Relaxed structures from a DFT study of randomly placed Al vacancies in Os2Al3 (I4/mmm); 6.0 per 100 lattice sites, or 10% of the Al sites

They can include metastable forms, forms that only their symmetry keeps from distorting, and reference structures, such as a clean host or a free molecule. Many lattices were held, and may come from another functional. Learned potentials proposed many of the starting structures, and made any amorphous part.

A periodic cell (108 Al and 80 Os atoms), relaxed in PBEsol with the lattice free:
188
Lattice="6.1494 12.3155 -0.0037 -12.2476 6.1322 0.0024 -0.0038 -0.0022 14.1139" pbc="T T T"
Al -0.018 0.01 0.034
Al 3.087 12.268 0.035
Al -3.028 15.325 0.039
Al -0.053 3.072 0.07
Al -9.166 6.103 0.056
Al 2.92 6.311 0.105
Al -6.146 15.357 0.082
Al -6.161 12.481 0.207
Os 1.094 10.301 1.085
Os -4.758 7.713 1.203
Os -4.569 4.653 1.317
Os -7.847 10.741 1.266
Os -1.326 10.399 1.428
Os -4.577 10.737 1.435
Os 1.641 4.561 1.494
Os -1.598 4.664 1.543
Os -7.481 7.637 1.507
Os -10.734 7.671 1.501
Os -1.341 7.9 1.518
Os 1.305 7.948 1.463
Os 4.566 10.774 1.527
Os 1.651 13.851 1.506
Os -4.544 16.892 1.541
Os -1.701 1.507 1.571
Os -7.587 4.593 1.568
Os -7.807 13.856 1.623
Os -4.53 13.858 1.555
Os -1.4 13.86 1.557
Al -2.921 12.214 2.592
Al 0.053 6.074 2.74
Al -3.189 6.298 2.74
Al -9.11 9.107 2.713
Al -6.131 9.319 2.744
Al 0.229 12.093 2.744
Al -0.016 0.012 2.766
Al -5.981 3.131 2.825
Al -0.065 3.087 2.8
Al -9.139 6.166 2.775
Al -3.301 9.014 2.815
Al -6.171 12.261 2.755
Al -6.131 15.348 2.82
Al -2.951 15.351 2.839
Al -3.188 3.239 2.873
Al -5.892 6.105 2.87
Al 2.81 9.558 2.852
Al 1.607 7.658 4.139
Al 1.655 4.664 4.192
Al -1.349 7.805 4.186
Al -1.487 10.592 4.153
Al -4.509 10.812 4.237
Al -7.792 10.852 4.21
Al 4.533 10.862 4.23
Al 1.67 13.688 4.182
Al -7.815 13.81 4.206
Al -4.519 13.781 4.234
Al -1.676 1.461 4.261
Al -7.575 4.636 4.307
Al -1.627 4.724 4.306
Al -7.538 7.64 4.279
Al -10.729 7.683 4.268
Al -4.525 16.892 4.285
Al -1.298 13.763 4.377
Os -3.358 6.348 5.417
Os 0.248 11.974 5.436
Os -3.167 3.094 5.536
Os -0.031 3.114 5.488
Os -5.899 3.164 5.495
Os -5.785 6.143 5.488
Os 0.047 6.194 5.496
Os -3.052 9.116 5.498
Os -9.165 9.208 5.527
Os -6.08 9.241 5.469
Os 2.967 9.318 5.516
Os -6.149 12.3 5.453
Os -2.933 12.262 5.518
Os 6.126 12.321 5.538
Os -6.132 15.362 5.48
Os -9.152 6.158 5.551
Os 0.133 9.314 5.645
Os -2.947 15.327 5.55
Os 3.04 6.178 5.694
Os 3.008 12.228 5.72
Al -1.529 1.57 7.023
Al -7.619 4.591 7.028
Al -1.555 4.661 7.01
Al -10.715 7.717 7.044
Al -7.595 7.696 7.026
Al -1.515 7.688 7.046
Al -7.621 10.689 6.997
Al -4.552 10.736 6.99
Al -4.535 13.832 6.98
Al -7.681 13.923 7.011
Al -4.583 16.883 7.028
Al -4.532 4.616 7.136
Al 1.51 4.588 7.052
Al 1.555 7.7 7.114
Al -4.645 7.82 7.128
Al -1.565 10.732 7.05
Al 4.672 10.721 7.074
Al 1.47 13.805 7.067
Al 1.612 10.701 7.208
Os -6.123 12.297 8.331
Os -9.181 6.152 8.534
Os -3.071 12.277 8.534
Os -0.022 12.293 8.519
Os -3.076 15.325 8.535
Os -0.027 15.351 8.489
Os -3.031 3.064 8.554
Os 0.013 3.082 8.567
Os -12.208 6.141 8.564
Os -6.151 6.162 8.555
Os -3.057 6.178 8.56
Os 0.001 6.162 8.565
Os -0.005 9.211 8.577
Os -9.142 9.265 8.569
Os -6.138 9.265 8.597
Os -3.089 9.262 8.611
Os -9.143 12.289 8.602
Os 3.126 12.312 8.573
Os -6.094 15.31 8.574
Os 3.121 9.202 8.655
Al -1.546 13.819 9.747
Al -1.495 1.518 9.844
Al -7.696 4.57 9.806
Al -4.635 4.581 9.82
Al -1.52 4.622 9.825
Al -10.653 7.725 9.84
Al -1.509 10.751 9.835
Al 1.542 13.832 9.799
Al -4.557 16.887 9.805
Al 1.557 4.625 9.851
Al -7.689 7.713 9.853
Al -4.612 7.697 9.872
Al -1.536 7.729 9.888
Al 1.537 7.686 9.898
Al 1.529 10.78 9.855
Al 4.68 10.777 9.865
Al -7.536 10.876 9.88
Al -4.712 10.892 9.869
Al -7.526 13.695 9.919
Al -4.669 13.684 9.856
Al -3.05 3.059 11.3
Al -6.187 6.154 11.325
Al -3.06 6.154 11.325
Al 3.115 9.215 11.336
Al 3.094 12.29 11.334
Al -3.118 15.301 11.342
Al -0.019 15.335 11.313
Al 0.027 3.072 11.376
Al -9.206 6.123 11.378
Al -12.164 6.163 11.385
Al 0.012 6.152 11.373
Al -3.148 9.33 11.397
Al -2.991 12.245 11.374
Al -0.003 12.296 11.36
Al -6.047 15.304 11.398
Al -6.14 9.197 11.452
Al -9.09 9.338 11.499
Al -0.01 9.282 11.461
Al -9.16 12.234 11.454
Os -4.611 4.586 12.537
Os -1.524 1.529 12.616
Os -7.7 4.547 12.585
Os -1.533 4.604 12.608
Os -4.599 7.648 12.62
Os -1.554 7.707 12.612
Os 1.538 7.707 12.62
Os 4.66 10.77 12.603
Os -7.574 13.745 12.619
Os -1.55 13.842 12.62
Os 1.563 13.845 12.582
Os 1.519 4.611 12.69
Os -10.66 7.722 12.694
Os -7.716 7.668 12.686
Os -1.544 10.804 12.732
Os 1.565 10.787 12.705
Os -4.831 11.04 12.685
Os -4.585 13.626 12.671
Os -4.57 16.871 12.664
Os -7.443 10.818 12.908
Al -6.213 6.033 14.03
Al 3.221 9.182 14.034
Al -3.169 9.296 14.021
Al -3.033 3.09 14.07
Al -0.022 6.124 14.11
Al -2.975 6.189 14.099
Al -0.023 12.433 14.09
Al 0.035 15.356 14.101

A periodic cell (108 Al and 80 Os atoms), relaxed in PBEsol with the lattice free:
188
Lattice="-12.2343 -0.0149 0.0093 -0.0104 -0.0057 14.1707 0.0186 15.31 -0.0061" pbc="T T T"
Al -6.044 0.144 0.031
Al -9.245 3.164 0.023
Al -9.106 6.098 0.012
Al -6.025 9.159 0.043
Al -0.034 9.194 0.037
Al -3.068 12.289 0.046
Al -3.025 15.284 0.04
Al -12.162 0.076 0.076
Al -6.071 6.058 0.058
Al -3.052 6.053 0.059
Al -3.001 9.238 0.181
Os -7.642 13.854 1.184
Os -4.503 4.449 1.4
Os -1.51 4.512 1.354
Os -7.823 1.569 1.465
Os -1.553 1.624 1.534
Os -7.651 4.494 1.549
Os -10.842 4.703 1.529
Os -10.857 7.42 1.48
Os -7.589 7.611 1.498
Os -7.644 10.706 1.522
Os -10.791 13.585 1.544
Os -1.441 13.776 1.519
Os -10.554 1.6 1.594
Os -4.53 1.613 1.555
Os -4.532 7.574 1.568
Os -1.492 7.551 1.56
Os -4.589 10.744 1.58
Os -1.466 10.78 1.557
Os -10.81 10.992 1.587
Os -4.668 13.825 1.554
Al -9.307 9.137 2.543
Al -9.145 15.132 2.743
Al -12.203 0.081 2.794
Al -6.272 0.095 2.818
Al -6.054 3.09 2.85
Al -0.021 3.13 2.837
Al -6.015 5.958 2.846
Al -9.126 6.091 2.76
Al -6.074 9.142 2.801
Al -12.199 9.161 2.782
Al -2.991 9.18 2.845
Al -3.073 12.325 2.806
Al -8.968 12.4 2.85
Al -6.259 12.367 2.821
Al -3.013 15.278 2.797
Al -3.012 5.784 2.902
Al -8.023 1.838 3.998
Al -4.373 1.731 4.203
Al -10.608 4.505 4.228
Al -10.805 7.487 4.24
Al -1.46 7.478 4.192
Al -7.662 7.64 4.25
Al -10.712 10.815 4.248
Al -1.411 10.841 4.221
Al -1.377 13.699 4.218
Al -10.639 1.581 4.313
Al -1.622 1.703 4.252
Al -7.711 4.497 4.309
Al -4.495 7.542 4.263
Al -7.705 10.623 4.26
Al -4.6 10.762 4.266
Al -10.747 13.705 4.288
Al -4.722 13.903 4.354
Os -8.953 -0.015 5.518
Os -3.043 0.034 5.541
Os -0.008 0.023 5.525
Os -6.493 0.3 5.533
Os -2.975 5.77 5.473
Os -6.113 6.057 5.511
Os -12.219 9.165 5.505
Os -6.1 9.155 5.519
Os -3.009 9.177 5.482
Os -6.206 12.267 5.546
Os -3.041 12.302 5.531
Os -6.205 2.84 5.573
Os -0.004 3.133 5.556
Os -0.046 5.981 5.642
Os -9.191 6.079 5.562
Os -9.229 9.126 5.567
Os -9.114 12.276 5.56
Os -3.043 3.331 5.651
Os -9.167 3.031 5.847
Os -12.198 12.244 5.756
Al -7.601 7.614 7.042
Al -4.619 7.583 6.971
Al -1.469 7.621 6.992
Al -4.619 10.76 7.005
Al -4.62 13.784 7.047
Al -10.765 1.469 7.087
Al -4.561 1.541 7.092
Al -1.511 1.569 7.076
Al -7.576 4.626 7.12
Al -4.738 4.558 7.096
Al -10.762 7.605 7.062
Al -7.633 10.645 7.076
Al -10.676 10.668 7.086
Al -1.513 10.713 7.059
Al -7.618 13.73 7.124
Al -10.653 13.803 7.09
Al -1.529 13.798 7.087
Al -1.435 4.547 7.208
Al -10.728 4.626 7.155
Os -3.069 9.131 8.337
Os -3.068 6.154 8.385
Os -9.167 3.041 8.57
Os -6.12 3.078 8.64
Os -3.065 3.076 8.595
Os -9.167 6.149 8.603
Os -6.077 6.16 8.638
Os -6.038 9.145 8.602
Os -9.169 9.156 8.566
Os -0.05 9.156 8.63
Os -9.169 12.188 8.617
Os -6.076 12.185 8.611
Os -3.06 12.213 8.59
Os -12.217 15.286 8.603
Os -9.161 15.292 8.56
Os -6.108 15.298 8.552
Os -3.046 15.301 8.557
Os -12.23 3.055 8.681
Os -0.027 6.167 8.66
Os -0.002 12.206 8.653
Al -7.658 1.502 9.814
Al -4.601 13.782 9.844
Al -10.676 1.499 9.902
Al -4.601 1.52 9.86
Al -1.542 1.519 9.873
Al -10.682 4.607 9.914
Al -7.649 4.622 9.897
Al -4.496 4.7 9.935
Al -1.724 7.648 9.932
Al -10.694 7.666 9.888
Al -7.629 7.676 9.873
Al -10.707 10.648 9.906
Al -4.45 10.577 9.906
Al -1.643 10.596 9.916
Al -7.618 10.654 9.888
Al -7.631 13.749 9.865
Al -10.664 13.762 9.882
Al -1.516 13.762 9.871
Al -1.66 4.738 9.967
Al -4.385 7.621 9.952
Al -6.158 -0.01 11.4
Al -9.157 3.046 11.411
Al -6.116 3.062 11.37
Al -3.065 3.061 11.363
Al -0.014 3.073 11.374
Al -9.168 6.176 11.443
Al -6.077 6.195 11.438
Al -0.034 6.211 11.405
Al -6.011 9.118 11.414
Al -0.061 9.132 11.42
Al -12.216 12.19 11.42
Al -9.167 12.198 11.435
Al -6.072 12.171 11.401
Al -3.059 12.257 11.394
Al -12.197 15.267 11.415
Al -3.055 15.295 11.375
Al -9.17 9.144 11.493
Al -9.127 15.276 11.476
Os -4.581 1.518 12.638
Os -10.715 4.614 12.649
Os -4.563 4.633 12.642
Os -1.573 4.625 12.623
Os -4.272 7.661 12.633
Os -1.863 7.686 12.596
Os -10.692 1.513 12.679
Os -7.652 1.527 12.714
Os -1.533 1.504 12.659
Os -7.633 4.606 12.664
Os -10.71 10.628 12.725
Os -7.595 10.627 12.668
Os -4.472 10.623 12.678
Os -1.624 10.632 12.659
Os -7.605 13.732 12.717
Os -10.678 13.774 12.748
Os -4.579 13.777 12.671
Os -1.536 13.787 12.669
Os -10.718 7.676 12.791
Os -7.602 7.688 12.755
Al -12.186 3.006 14.141
Al -6.127 3.049 14.132
Al -3.036 3.009 14.117
Al -0.141 6.109 14.094
Al -9.161 12.125 14.135
Al -6.024 12.135 14.145
Al -0.117 12.208 14.078

A periodic cell (108 Al and 80 Os atoms), relaxed in PBEsol with the lattice free:
188
Lattice="6.0969 12.2449 -0.0091 -12.2456 6.1484 0.0051 -0.014 3.0578 14.1519" pbc="T T T"
Al -3.048 3.113 0.024
Al -3.06 6.117 0.008
Al -3.105 9.203 0.044
Al 3.091 9.308 0.039
Al -3.101 12.243 0.016
Al 3.091 12.3 0.029
Al -6.138 15.355 0.045
Al -3.055 15.365 0.019
Al -6.155 9.136 0.068
Al -6.147 12.273 0.098
Os 1.482 7.624 1.192
Os -10.77 7.72 1.245
Os -1.423 1.628 1.527
Os 1.337 4.461 1.548
Os -1.179 4.65 1.529
Os -7.685 7.616 1.521
Os -4.602 7.564 1.53
Os -1.477 7.572 1.521
Os -4.611 10.731 1.541
Os -1.544 10.717 1.534
Os 1.52 10.732 1.522
Os -4.61 13.812 1.522
Os -1.512 13.841 1.506
Os 1.502 13.895 1.498
Os -4.613 16.892 1.541
Os -4.958 4.629 1.587
Os -7.381 4.682 1.607
Os -7.74 10.7 1.604
Os 4.58 10.747 1.596
Os -7.739 13.786 1.592
Al -3.014 3.214 2.719
Al -3.03 6.012 2.778
Al -9.281 6.22 2.8
Al -9.307 9.032 2.811
Al -3.064 9.13 2.785
Al 0.069 9.124 2.805
Al -6.13 9.176 2.784
Al -9.349 12.296 2.819
Al -6.169 12.272 2.839
Al -3.044 12.305 2.814
Al -0.008 12.288 2.751
Al 3.048 12.349 2.791
Al -6.148 15.307 2.821
Al -3.027 15.37 2.783
Al -6.027 18.543 2.832
Al 0.206 6.326 2.929
Al 2.897 9.094 2.853
Al -1.433 1.68 4.212
Al 1.371 4.382 4.21
Al -4.784 4.596 4.212
Al -7.458 7.468 4.156
Al -4.672 7.519 4.216
Al -1.416 13.903 4.248
Al 1.4 13.983 4.196
Al -1.44 16.909 4.249
Al -1.312 4.487 4.313
Al -1.513 7.646 4.311
Al -7.784 10.662 4.298
Al -4.616 10.743 4.289
Al -1.503 10.706 4.308
Al 1.491 10.784 4.312
Al 4.612 10.754 4.279
Al -7.748 13.82 4.331
Al -4.619 16.856 4.311
Al -4.609 13.793 4.393
Os 3.038 12.357 5.447
Os -3.046 3.101 5.531
Os -3.066 6.073 5.497
Os -9.297 6.366 5.539
Os -9.436 8.862 5.529
Os -6.166 9.141 5.533
Os -3.098 9.15 5.51
Os 2.934 9.233 5.546
Os -9.37 12.245 5.488
Os -3.043 12.272 5.546
Os -3.01 15.367 5.514
Os 0.117 6.158 5.556
Os 0.093 9.139 5.575
Os -6.216 12.234 5.606
Os 0.017 12.32 5.565
Os -6.13 15.334 5.636
Os -5.977 18.618 5.632
Os 0.315 2.693 5.849
Os -6.115 6.104 5.761
Os -0.019 15.377 5.77
Al 4.487 10.804 6.898
Al -1.546 4.598 7.036
Al -1.61 7.683 7.043
Al -7.835 10.629 6.991
Al -4.501 10.655 7.034
Al -1.53 10.706 7.032
Al -7.806 13.837 7.012
Al -4.545 16.831 7.05
Al -4.496 4.612 7.128
Al -4.558 7.673 7.096
Al 1.632 7.777 7.139
Al -10.641 10.725 7.145
Al 4.437 13.713 7.132
Al -1.594 13.767 7.077
Al 1.577 13.752 7.09
Al -1.654 16.886 7.101
Al -7.65 7.704 7.151
Os -6.13 12.262 8.209
Os 0.005 6.167 8.374
Os -0.042 3.076 8.502
Os -0.046 9.202 8.539
Os 0.017 12.208 8.544
Os -6.338 15.483 8.549
Os -6.226 18.218 8.534
Os -6.132 6.133 8.637
Os -3.014 6.144 8.628
Os -9.207 9.244 8.649
Os -3.064 9.191 8.637
Os -6.129 9.255 8.58
Os 2.983 12.039 8.56
Os -9.182 12.294 8.615
Os -3.158 12.299 8.575
Os -3.165 15.238 8.565
Os -0.006 15.314 8.612
Os 3.059 15.323 8.621
Os -3.107 18.387 8.579
Os 3.24 9.33 8.678
Al -10.811 7.633 9.742
Al -1.585 10.779 9.842
Al 4.553 13.684 9.798
Al -4.828 13.764 9.768
Al -1.521 13.756 9.83
Al -4.597 16.838 9.83
Al -1.627 16.799 9.847
Al -4.575 4.614 9.896
Al -1.404 4.69 9.913
Al -1.399 7.593 9.944
Al 1.44 7.644 9.904
Al -7.661 7.691 9.877
Al -4.609 7.671 9.881
Al 1.44 10.624 9.867
Al -7.579 10.828 9.878
Al -4.696 10.84 9.891
Al -10.862 10.861 9.919
Al -7.524 13.652 9.886
Al 1.541 13.736 9.861
Al -9.235 9.236 11.314
Al 3.153 9.206 11.34
Al 3.097 12.074 11.319
Al 3.082 15.301 11.33
Al -6.304 15.507 11.27
Al -6.244 18.271 11.313
Al -3.123 18.392 11.345
Al -0.003 3.032 11.361
Al -6.147 6.104 11.367
Al -3.031 6.159 11.413
Al -6.124 9.237 11.378
Al -3.086 9.217 11.369
Al -0.006 12.235 11.403
Al -9.221 12.292 11.367
Al -3.133 12.324 11.359
Al -3.196 15.226 11.363
Al -0.023 15.31 11.352
Al -0.074 9.217 11.496
Os -1.519 4.586 12.632
Os 1.487 7.644 12.568
Os -7.675 7.678 12.61
Os -7.657 10.789 12.602
Os -4.634 10.809 12.64
Os -4.863 13.73 12.598
Os 4.558 13.71 12.599
Os -7.522 13.751 12.612
Os -1.583 13.802 12.635
Os 1.536 13.768 12.609
Os -4.661 16.827 12.644
Os -1.621 16.81 12.621
Os 1.524 16.827 12.642
Os -4.65 19.883 12.629
Os -4.614 7.671 12.663
Os -1.56 7.693 12.722
Os -10.735 10.736 12.673
Os 1.53 10.674 12.732
Os -1.606 10.777 12.665
Os -7.705 16.834 12.855
Al -0.048 6.138 13.961
Al -9.151 9.156 14.118
Al -6.163 9.301 14.078
Al -9.142 12.308 14.127
Al -0.094 12.32 14.14
Al 6.015 15.21 14.129
Al -0.019 15.301 14.145
Al -0.079 18.316 14.075
Al -9.224 15.114 14.15
